Relaxed surfaces of AlFe3 (P4/mmm)

Miller indices refer to the conventional cell with roughly a = 2.9 Å, c = 5.8 Å. A slab's termination, or an adsorbate's site, needn't be the most stable one. Unless it was free, the lattice is the bulk crystal's, which may come from another functional.

A (001) slab (3 Al and 9 Fe atoms, net moment 23 μB), relaxed in r2SCAN with the first 4 atoms held:
12
Lattice="3.0201 0 0 0 3.0201 0 0 0 28.8072" pbc="T T F"
Fe 1.51 1.51 12.425
Fe 0 0 13.704
Fe 1.51 1.51 14.982
Al 0 0 16.382
Fe 1.51 1.51 7.064
Fe 0 0 8.307
Fe 1.51 1.51 9.615
Al 0 0 11.016
Fe 1.51 1.51 17.784
Fe 0 0 19.059
Fe 1.51 1.51 20.386
Al 0 0 21.675

A (103) slab (14 Al and 42 Fe atoms, net moment 108.8 μB), relaxed in r2SCAN:
56
Lattice="3.0201 0 0 0 21.0494 0 0 0 24.8974" pbc="T T F"
Al 0 0.031 7.108
Fe 1.51 1.985 7.542
Fe 1.51 12.38 7.635
Fe 0 3.96 7.922
Fe 0 14.395 7.95
Fe 1.51 5.908 8.248
Fe 1.51 16.357 8.249
Al 0 7.946 8.492
Al 0 18.414 8.452
Fe 1.51 9.989 8.908
Fe 1.51 20.394 8.98
Fe 0 1.327 9.387
Fe 0 11.848 9.427
Fe 1.51 3.302 9.704
Fe 1.51 13.807 9.749
Al 0 5.299 10.218
Al 0 15.803 10.223
Fe 1.51 7.322 10.512
Fe 1.51 17.819 10.485
Fe 0 19.797 10.835
Fe 0 9.301 10.85
Fe 1.51 0.721 11.225
Fe 1.51 11.249 11.274
Al 0 2.737 11.683
Al 0 13.263 11.734
Fe 1.51 4.733 12.184
Fe 1.51 15.271 12.197
Fe 0 6.688 12.449
Fe 0 17.212 12.449
Fe 1.51 8.642 12.713
Fe 1.51 19.153 12.7
Al 0 0.112 13.163
Al 0 10.639 13.214
Fe 1.51 2.126 13.623
Fe 1.51 12.655 13.672
Fe 0 4.074 14.047
Fe 0 14.627 14.063
Fe 1.51 6.054 14.385
Fe 1.51 16.606 14.412
Al 0 8.076 14.68
Al 0 18.622 14.674
Fe 1.51 20.618 15.148
Fe 1.51 10.074 15.194
Fe 0 1.528 15.471
Fe 0 12.048 15.51
Fe 1.51 14.03 15.917
Fe 1.51 3.386 15.989
Al 0 5.429 16.405
Al 0 16.01 16.446
Fe 1.51 7.467 16.649
Fe 1.51 18.068 16.649
Fe 0 20.029 16.948
Fe 0 9.415 16.976
Fe 1.51 0.995 17.262
Fe 1.51 11.39 17.356
Al 0 13.344 17.789

A (001) slab (12 Al and 36 Fe atoms, net moment 92 μB), relaxed in r2SCAN:
48
Lattice="3.0201 0 0 0 12.0803 0 0 0 30.2064" pbc="T T F"
Al 0 0.03 7.162
Al 0 9.03 7.162
Fe 1.51 1.674 8.401
Fe 1.51 4.53 8.449
Fe 1.51 7.386 8.401
Fe 1.51 10.57 8.471
Fe 0 3.045 9.734
Fe 0 6.015 9.734
Fe 0 0.037 9.752
Fe 0 9.023 9.752
Fe 1.51 1.527 11.021
Fe 1.51 4.53 11.042
Fe 1.51 7.533 11.021
Fe 1.51 10.57 11.01
Al 0 0.003 12.42
Al 0 3.019 12.431
Al 0 6.041 12.431
Al 0 9.057 12.42
Fe 1.51 1.512 13.824
Fe 1.51 4.53 13.834
Fe 1.51 7.548 13.824
Fe 1.51 10.57 13.812
Fe 0 -0.001 15.098
Fe 0 3.021 15.108
Fe 0 6.039 15.108
Fe 0 9.061 15.098
Fe 1.51 1.508 16.383
Fe 1.51 4.53 16.395
Fe 1.51 7.552 16.383
Fe 1.51 10.57 16.373
Al 0 0.001 17.776
Al 0 3.017 17.787
Al 0 6.043 17.787
Al 0 9.059 17.776
Fe 1.51 1.493 19.186
Fe 1.51 4.53 19.197
Fe 1.51 7.567 19.186
Fe 1.51 10.57 19.164
Fe 0 2.983 20.454
Fe 0 6.077 20.454
Fe 0 9.085 20.472
Fe 0 12.055 20.472
Fe 1.51 4.53 21.736
Fe 1.51 1.346 21.806
Fe 1.51 7.714 21.806
Fe 1.51 10.57 21.758
Al 0 2.99 23.045
Al 0 6.07 23.045
